Relaxed surfaces of CdS (P63mc)

Miller indices refer to the conventional cell with roughly a = 4.1 Å, c = 26.9 Å. A slab's termination, or an adsorbate's site, needn't be the most stable one. Unless it was free, the lattice is the bulk crystal's, which may come from another functional.

A (11-20) slab (40 Cd and 40 S atoms), relaxed in r2SCAN+rVV10:
80
Lattice="7.1686 0 0 0 27.001 0 0 0 22.6576" pbc="T T F"
S 7.066 2.535 7.043
S 2.271 5.911 7.023
S 2.511 12.717 7.029
S 0.103 16.036 7.043
S 4.897 19.411 7.023
S 4.657 26.218 7.029
S 4.909 9.249 7.056
S 2.259 22.749 7.056
Cd 2.054 3.541 7.635
Cd 2.779 10.354 7.596
Cd 5.114 17.042 7.635
Cd 4.39 23.855 7.596
Cd 6.835 0.168 7.656
Cd 4.403 6.924 7.651
Cd 0.333 13.669 7.656
Cd 2.766 20.424 7.651
Cd 5.991 3.315 9.182
Cd 1.227 6.697 9.176
S 1.26 9.241 9.247
Cd 6.008 9.998 9.183
Cd 3.596 13.441 9.186
Cd 1.178 16.816 9.182
Cd 5.942 20.198 9.176
S 5.908 22.741 9.247
Cd 1.16 23.498 9.183
Cd 3.573 26.941 9.186
S 3.588 2.481 9.277
S 5.989 5.857 9.264
S 5.981 12.559 9.274
S 3.581 15.982 9.277
S 1.18 19.357 9.264
S 1.188 26.059 9.274
S 7.136 2.483 11.329
Cd 2.368 3.327 11.329
S 2.363 5.874 11.329
Cd 4.779 6.682 11.329
S 4.837 9.23 11.329
Cd 2.436 10.082 11.329
S 2.434 12.628 11.329
Cd 0.015 13.432 11.329
S 0.033 15.984 11.329
Cd 4.801 16.828 11.329
S 4.805 19.375 11.329
Cd 2.39 20.182 11.329
S 2.331 22.731 11.329
Cd 4.733 23.582 11.329
S 4.734 26.129 11.329
Cd 7.154 26.933 11.329
S 3.588 2.481 13.381
S 5.989 5.857 13.393
S 1.26 9.241 13.41
S 5.981 12.559 13.384
S 3.581 15.982 13.381
S 1.18 19.357 13.393
S 5.908 22.741 13.41
S 1.188 26.059 13.384
Cd 5.991 3.315 13.476
Cd 1.227 6.697 13.482
Cd 6.008 9.998 13.474
Cd 3.596 13.441 13.471
Cd 1.178 16.816 13.476
Cd 5.942 20.198 13.482
Cd 1.16 23.498 13.474
Cd 3.573 26.941 13.471
Cd 6.835 0.168 15.002
Cd 2.054 3.541 15.022
Cd 4.403 6.924 15.006
Cd 0.333 13.669 15.002
Cd 5.114 17.042 15.022
Cd 2.766 20.424 15.006
Cd 2.779 10.354 15.062
Cd 4.39 23.855 15.062
S 7.066 2.535 15.615
S 2.271 5.911 15.635
S 4.909 9.249 15.602
S 2.511 12.717 15.629
S 0.103 16.036 15.615
S 4.897 19.411 15.635
S 2.259 22.749 15.602
S 4.657 26.218 15.629

A (21-30) slab (64 Cd and 64 S atoms), relaxed in r2SCAN+rVV10:
128
Lattice="10.9502 0 0 0 27.001 0 0 0 25.6695" pbc="T T F"
S 2.257 22.77 6.939
S 4.849 19.352 7.438
S 4.633 26.304 7.352
Cd 2.723 20.528 7.684
Cd 4.206 23.973 7.825
S 7.019 2.644 7.917
S 7.186 15.952 7.967
Cd 5.008 17.045 8.181
S 9.28 22.831 8.183
Cd 6.61 0.285 8.395
S 9.406 5.923 8.47
S 9.611 12.646 8.502
Cd 7.388 13.634 8.714
Cd 0.647 23.746 8.66
S 0.711 26.222 8.708
Cd 9.04 3.524 8.945
S 0.807 19.362 8.896
Cd 9.56 20.584 8.948
Cd 2.991 0.162 9.11
S 1.032 9.218 9.065
Cd 9.784 10.293 9.172
S 3.064 2.649 9.254
Cd 0.423 6.86 9.538
S 3.158 15.911 9.454
Cd 5.363 3.518 9.637
Cd 0.936 17.012 9.561
Cd 5.519 20.258 9.712
S 5.444 22.777 9.69
S 5.432 6.037 9.803
S 5.558 12.511 10.006
Cd 3.319 13.536 10.133
Cd 7.832 23.621 10.056
S 7.839 19.323 10.222
Cd 7.79 6.545 10.297
Cd 7.84 16.792 10.263
S 7.843 26.142 10.252
S 8.014 9.155 10.527
Cd 5.76 10.087 10.612
Cd 10.264 26.912 10.595
S 10.237 2.46 10.851
Cd 10.21 13.363 10.851
S 10.154 15.914 10.869
S 1.499 22.766 11.003
Cd 1.69 3.279 11.171
Cd 1.586 20.267 11.265
S 1.652 5.833 11.442
Cd 1.624 9.921 11.388
S 1.575 12.511 11.47
S 3.93 19.342 11.527
Cd 3.85 23.646 11.452
S 3.861 26.173 11.487
Cd 4.078 6.592 11.765
Cd 3.939 16.835 11.852
Cd 6.208 -0.002 11.96
S 6.224 2.538 12.038
S 3.972 9.175 11.987
S 6.291 15.958 12.11
Cd 6.323 13.441 12.408
S 8.505 22.703 12.38
Cd 8.582 3.305 12.532
Cd 8.58 20.16 12.506
S 8.612 5.852 12.676
S 8.666 12.566 12.699
Cd 10.853 23.522 12.796
Cd 8.701 10.022 12.874
S 10.942 19.352 12.994
S 10.888 26.066 12.971
Cd 0.022 16.805 13.137
Cd 0.024 6.659 13.163
S 0.099 9.203 13.29
Cd 2.281 26.942 13.261
S 2.313 2.458 13.559
S 2.38 16.038 13.631
Cd 2.396 13.499 13.71
S 4.632 22.676 13.682
Cd 4.665 3.334 13.818
Cd 4.526 20.093 13.904
S 4.674 5.842 14.143
Cd 4.754 10.145 14.218
S 4.743 12.672 14.183
S 6.951 19.333 14.227
S 7.029 26.011 14.199
Cd 6.979 23.421 14.281
Cd 7.018 6.766 14.405
Cd 6.913 16.78 14.499
S 7.104 9.265 14.666
S 9.4 2.413 14.8
S 9.317 15.96 14.818
Cd 9.344 26.863 14.818
Cd 9.29 13.411 15.075
S 0.59 22.656 15.143
Cd 2.844 23.587 15.058
Cd 0.764 3.292 15.407
S 0.765 5.822 15.448
S 0.761 12.642 15.417
Cd 0.813 20.045 15.372
Cd 5.285 0.035 15.537
Cd 0.772 10.12 15.614
S 3.045 26.011 15.663
S 3.172 19.537 15.866
Cd 3.085 6.757 15.958
S 3.16 9.276 15.98
Cd 3.241 17.019 16.033
Cd 7.668 3.512 16.109
Cd 8.181 20.361 16.132
S 5.446 2.41 16.216
S 5.54 16.149 16.415
Cd 9.77 23.794 16.498
Cd 5.612 13.662 16.56
S 7.572 22.719 16.604
Cd 9.994 7.083 16.721
Cd 10.514 17.025 16.724
S 7.796 5.861 16.774
Cd 1.216 0.133 16.956
Cd 7.957 10.245 17.009
S 7.893 12.721 16.961
S 10.148 19.423 17.199
S 9.943 26.147 17.167
Cd 1.994 13.785 17.275
Cd 3.595 3.545 17.489
S 10.274 9.331 17.487
S 1.418 2.451 17.702
Cd 4.398 10.473 17.844
S 1.585 16.144 17.753
Cd 5.881 7.027 17.985
S 3.754 5.852 18.232
S 3.97 12.803 18.317
S 6.347 9.27 18.73

A (21-30) slab (64 Cd and 64 S atoms), relaxed in r2SCAN+rVV10:
128
Lattice="10.9502 0 0 0 27.001 0 0 0 25.2179" pbc="T T F"
S 10.895 2.575 6.887
S 2.288 6.037 7.338
S 2.227 12.8 7.422
S 2.265 22.708 7.516
Cd 1.941 3.706 7.862
S 4.898 9.295 7.978
Cd 2.777 10.552 7.955
S 4.578 26.167 7.953
S 4.859 19.365 8.083
Cd 0.356 0.666 8.153
S 6.955 2.526 8.208
Cd 2.69 20.436 8.285
Cd 4.25 6.987 8.426
Cd 4.238 23.807 8.494
S 7.164 15.995 8.558
Cd 9.217 3.485 8.689
S 9.321 5.965 8.679
S 9.49 12.746 8.817
Cd 4.953 17.015 8.781
S 9.227 22.742 8.779
Cd 6.628 0.202 8.852
Cd 7.21 13.587 9.143
Cd 0.673 6.714 9.196
Cd 0.633 23.374 9.301
S 0.946 9.255 9.37
Cd 9.691 10.388 9.404
Cd 3.011 13.383 9.612
S 0.777 19.368 9.559
Cd 9.467 20.476 9.578
S 3.101 2.455 9.718
S 0.84 25.953 9.687
Cd 3.247 26.896 9.957
Cd 5.513 3.332 10.076
Cd 0.992 16.978 10.136
S 3.198 15.92 10.166
S 5.527 5.857 10.261
Cd 5.546 10.027 10.276
S 5.36 12.574 10.422
Cd 5.468 20.178 10.397
S 5.447 22.719 10.391
Cd 7.953 6.668 10.599
S 7.924 9.227 10.748
Cd 7.856 23.533 10.726
S 7.855 26.082 10.715
Cd 7.81 16.719 10.863
S 7.797 19.275 10.93
S 10.164 2.479 10.974
Cd 10.23 13.368 11.136
S 10.164 15.922 11.448
Cd 10.133 26.98 11.41
Cd 1.554 3.332 11.525
S 1.57 5.869 11.526
S 1.613 12.557 11.638
Cd 1.653 10.003 11.697
S 1.498 22.736 11.67
Cd 1.583 20.223 11.929
Cd 3.937 6.662 12.04
S 4.007 9.2 12.176
Cd 3.867 23.547 12.198
S 3.925 26.097 12.242
S 3.927 19.335 12.265
S 6.182 2.449 12.412
Cd 3.977 16.794 12.478
Cd 6.19 13.402 12.647
Cd 6.325 26.902 12.57
Cd 8.538 3.294 12.74
S 6.332 15.949 12.805
S 8.587 5.835 12.953
Cd 8.647 10.047 13.02
S 8.59 12.596 12.976
S 8.507 22.7 13.042
Cd 8.578 20.163 13.178
Cd 10.931 6.722 13.289
S 0.067 9.235 13.548
Cd 10.862 23.504 13.521
S 10.902 26.057 13.58
Cd 0.01 16.832 13.693
S 10.945 19.369 13.692
S 2.351 2.421 13.77
Cd 2.382 13.479 13.808
Cd 2.284 26.868 14.082
S 2.351 15.979 14.244
S 4.718 5.775 14.288
Cd 4.705 3.218 14.355
Cd 4.658 10.033 14.491
S 4.659 12.582 14.503
S 4.591 22.728 14.47
Cd 4.562 20.168 14.619
Cd 7.047 6.677 14.821
S 7.067 9.219 14.827
S 7.155 26.074 14.796
Cd 6.968 23.528 14.942
S 6.988 19.358 14.957
S 9.316 2.419 15.052
Cd 0.572 3.478 15.082
Cd 7.002 16.833 15.142
Cd 9.268 13.395 15.261
S 0.724 12.452 15.531
S 9.413 15.956 15.5
Cd 3.048 6.975 15.64
Cd 9.504 26.883 15.606
S 0.787 5.867 15.659
S 0.619 22.756 15.848
Cd 2.824 23.889 15.814
Cd 0.931 9.874 15.917
Cd 0.891 20.214 16.022
Cd 5.304 0.087 16.074
Cd 7.562 3.514 16.437
S 3.287 9.241 16.439
Cd 5.886 13.703 16.366
S 3.025 26.246 16.401
Cd 3.297 16.986 16.529
S 3.194 19.466 16.539
S 5.35 2.494 16.66
Cd 8.276 10.306 16.724
Cd 8.265 20.488 16.792
Cd 9.825 6.936 16.933
S 5.56 16.026 17.01
S 7.655 5.865 17.135
Cd 1.209 14.167 17.065
S 7.616 22.795 17.239
S 7.936 12.667 17.264
Cd 9.737 24.053 17.263
Cd 10.573 17.207 17.356
S 10.249 9.208 17.702
S 10.287 26.301 17.796
S 10.227 19.537 17.879
S 1.619 16.075 18.331

A (11-20) slab (64 Cd and 64 S atoms), relaxed in r2SCAN+rVV10 with the first 32 atoms held:
128
Lattice="7.1686 0 0 0 27.001 0 0 0 28.8658" pbc="T T F"
Cd 3.584 -0.001 13.398
S 3.584 2.533 13.398
Cd 5.974 3.374 13.398
S 5.974 5.909 13.398
Cd 1.195 6.752 13.398
S 1.195 9.286 13.398
Cd 5.974 10.124 13.398
S 5.974 12.658 13.398
Cd 3.584 13.5 13.398
S 3.584 16.034 13.398
Cd 1.195 16.875 13.398
S 1.195 19.409 13.398
Cd 5.974 20.252 13.398
S 5.974 22.786 13.398
Cd 1.195 23.624 13.398
S 1.195 26.159 13.398
Cd 0 -0.001 15.468
S 0 2.533 15.468
Cd 2.39 3.374 15.468
S 2.39 5.909 15.468
Cd 4.779 6.752 15.468
S 4.779 9.286 15.468
Cd 2.39 10.124 15.468
S 2.39 12.658 15.468
Cd 0 13.5 15.468
S 0 16.034 15.468
Cd 4.779 16.875 15.468
S 4.779 19.409 15.468
Cd 2.39 20.252 15.468
S 2.39 22.786 15.468
Cd 4.779 23.624 15.468
S 4.779 26.159 15.468
S 7.065 2.605 7.034
S 2.262 5.976 7.01
S 4.886 9.316 7.045
S 2.502 12.784 7.018
S 0.104 16.105 7.034
S 4.907 19.476 7.01
S 2.283 22.817 7.045
S 4.666 26.284 7.018
Cd 2.758 10.422 7.603
Cd 4.411 23.923 7.603
Cd 6.838 0.24 7.666
Cd 2.05 3.611 7.65
Cd 4.387 6.992 7.662
Cd 0.331 13.741 7.666
Cd 5.119 17.112 7.65
Cd 2.782 20.493 7.662
Cd 1.197 6.772 9.145
Cd 5.972 20.272 9.145
Cd 3.565 0.016 9.16
Cd 5.969 3.398 9.154
Cd 5.996 10.078 9.158
Cd 3.603 13.517 9.16
Cd 1.199 16.899 9.154
Cd 1.173 23.578 9.158
S 3.575 2.554 9.301
S 5.963 5.936 9.29
S 1.243 9.312 9.259
S 5.984 12.636 9.293
S 3.594 16.054 9.301
S 1.205 19.436 9.29
S 5.926 22.813 9.259
S 1.184 26.136 9.293
S 7.135 2.555 11.293
S 2.355 5.937 11.291
S 4.806 9.306 11.3
S 2.421 12.687 11.292
S 0.034 16.055 11.293
S 4.814 19.438 11.291
S 2.363 22.807 11.3
S 4.748 26.188 11.292
Cd 7.148 0.014 11.361
Cd 2.358 3.398 11.373
Cd 4.752 6.768 11.368
Cd 2.41 10.148 11.361
Cd 0.021 13.514 11.361
Cd 4.811 16.899 11.373
Cd 2.417 20.268 11.368
Cd 4.758 23.648 11.361
Cd 3.564 0.014 17.505
Cd 5.942 3.398 17.493
Cd 1.168 6.768 17.497
Cd 5.995 10.148 17.505
Cd 3.605 13.514 17.505
Cd 1.226 16.899 17.493
Cd 6.001 20.268 17.497
Cd 1.174 23.648 17.505
S 3.551 2.555 17.573
S 5.939 5.937 17.575
S 1.221 9.306 17.565
S 6.005 12.687 17.574
S 3.618 16.055 17.573
S 1.229 19.438 17.575
S 5.947 22.807 17.565
S 1.163 26.188 17.574
S 7.159 2.554 19.564
S 2.379 5.936 19.576
S 4.827 9.312 19.607
S 2.4 12.636 19.573
S 0.01 16.054 19.564
S 4.789 19.436 19.576
S 2.342 22.813 19.607
S 4.769 26.136 19.573
Cd 7.15 0.016 19.706
Cd 2.385 3.398 19.712
Cd 4.781 6.772 19.721
Cd 2.412 10.078 19.707
Cd 0.019 13.517 19.706
Cd 4.783 16.899 19.712
Cd 2.388 20.272 19.721
Cd 4.757 23.578 19.707
Cd 3.254 0.24 21.2
Cd 5.634 3.611 21.216
Cd 0.803 6.992 21.204
Cd 3.915 13.741 21.2
Cd 1.535 17.112 21.216
Cd 6.366 20.493 21.204
Cd 6.342 10.422 21.263
Cd 0.826 23.923 21.263
S 3.481 2.605 21.831
S 1.301 9.316 21.821
S 6.087 12.784 21.848
S 3.688 16.105 21.831
S 5.867 22.817 21.821
S 1.082 26.284 21.848
S 5.846 5.976 21.856
S 1.322 19.476 21.856
